Relaxed crystal structures

K2CuCl3F (Amm2), relaxed in r2SCAN+rVV10:
{"group": "Amm2", "cell": {"a": 3.803, "b": 8.819, "c": 10.216}, "sites": [["K", "4d", 0, 0.2168, 0], ["Cu", "2b", 0.5, 0, 0.2527], ["Cl", "2b", 0.5, 0, 0.4707], ["Cl", "4e", 0.5, 0.2558, 0.2477], ["F", "2b", 0.5, 0, 0.0647]]}

KCuF3 (I4/mcm), relaxed in r2SCAN+rVV10:
{"group": "I4/mcm", "cell": {"a": 5.778, "c": 7.792}, "sites": [["K", "4a", 0, 0, 0.25], ["Cu", "4d", 0, 0.5, 0], ["F", "4b", 0, 0.5, 0.25], ["F", "8h", 0.2306, 0.7306, 0]]}

CuF2 (Pca21), relaxed in r2SCAN+rVV10:
{"group": "Pca2_1", "cell": {"a": 5.915, "b": 4.527, "c": 5.058}, "sites": [["Cu", "4a", 0.8944, 0.746, 0.25], ["F", "4a", 0.1659, 0.031, 0.4334], ["F", "4a", 0.093, 0.4953, 0.0609]]}

CuF2 (Pna21), relaxed in r2SCAN+rVV10:
{"group": "Pna2_1", "cell": {"a": 9.211, "b": 3.302, "c": 4.397}, "sites": [["Cu", "4a", 0.874, 0.6964, 0], ["F", "4a", 0.984, 0.2695, 0.8092], ["F", "4a", 0.7687, 0.1363, 0.1917]]}

CuF4 (Fdd2), relaxed in r2SCAN+rVV10:
{"group": "Fdd2", "cell": {"a": 9.249, "b": 8.747, "c": 5.352}, "sites": [["Cu", "8a", 0, 0, 0], ["F", "16b", 0.163, 0.1425, -0.0042], ["F", "16b", 0.0838, 0.8905, 0.225]]}

Cu2F5 (C2/c), relaxed in r2SCAN+rVV10:
{"group": "C2/c", "cell": {"a": 12.842, "b": 4.666, "c": 5.214, "beta": 103.56}, "sites": [["Cu", "8f", 0.1412, 0.247, 0.2819], ["F", "4e", 0, 0.1053, 0.25], ["F", "8f", 0.1068, 0.4238, 0.9543], ["F", "8f", 0.1982, 0.0738, 0.6227]]}

KCu2F6 (Ima2), relaxed in r2SCAN+rVV10:
{"group": "Ima2", "cell": {"a": 7.255, "b": 9.707, "c": 7.256}, "sites": [["K", "4b", 0.25, 0.1253, 0], ["Cu", "4a", 0, 0, 0.4145], ["Cu", "4b", 0.25, 0.7483, 0.1631], ["F", "4b", 0.25, 0.0823, 0.4039], ["F", "4b", 0.25, 0.6704, 0.4135], ["F", "8c", 0.0566, 0.6265, 0.1027], ["F", "8c", 0.0614, 0.6227, 0.7198]]}

KCu2ClF5 (Cc), relaxed in r2SCAN+rVV10:
{"group": "Cc", "cell": {"a": 9.706, "b": 10.718, "c": 7.298, "beta": 131.53}, "sites": [["K", "4a", 0.395, 0.0924, 0.12], ["Cu", "4a", 0.0173, 0.0062, 0.0303], ["Cu", "4a", 0.2623, 0.2438, 0.5109], ["Cl", "4a", 0.7722, 0.8649, 0.7861], ["F", "4a", 0.2239, 0.1212, 0.2801], ["F", "4a", 0.0288, 0.9431, 0.2898], ["F", "4a", 0.8388, 0.1311, 0.9151], ["F", "4a", 0.2052, 0.1099, 0.6315], ["F", "4a", 1.0134, 0.3054, 0.2591]]}

KCu2ClF5 (Cc), relaxed in r2SCAN:
{"group": "Cc", "cell": {"a": 9.729, "b": 10.791, "c": 7.334, "beta": 131.43}, "sites": [["K", "4a", 0.395, 0.0943, 0.12], ["Cu", "4a", 0.0193, 0.0064, 0.0345], ["Cu", "4a", 0.2643, 0.2435, 0.5146], ["Cl", "4a", 0.7747, 0.8653, 0.7888], ["F", "4a", 0.2261, 0.121, 0.2844], ["F", "4a", 0.0302, 0.9441, 0.2933], ["F", "4a", 0.8418, 0.131, 0.9213], ["F", "4a", 0.206, 0.1101, 0.6339], ["F", "4a", 0.0155, 0.3041, 0.2636]]}

KCu2ClF5 (Ima2), relaxed in r2SCAN+rVV10:
{"group": "Ima2", "cell": {"a": 7.256, "b": 9.431, "c": 8.227}, "sites": [["K", "4b", 0.25, 0.1838, 0], ["Cu", "4a", 0, 0, 0.3305], ["Cu", "4b", 0.25, 0.7482, 0.0794], ["Cl", "4b", 0.25, 0.6129, 0.3296], ["F", "4b", 0.25, 0.08, 0.3229], ["F", "8c", 0.0573, 0.6339, 0.9949], ["F", "8c", 0.0621, 0.6305, 0.662]]}
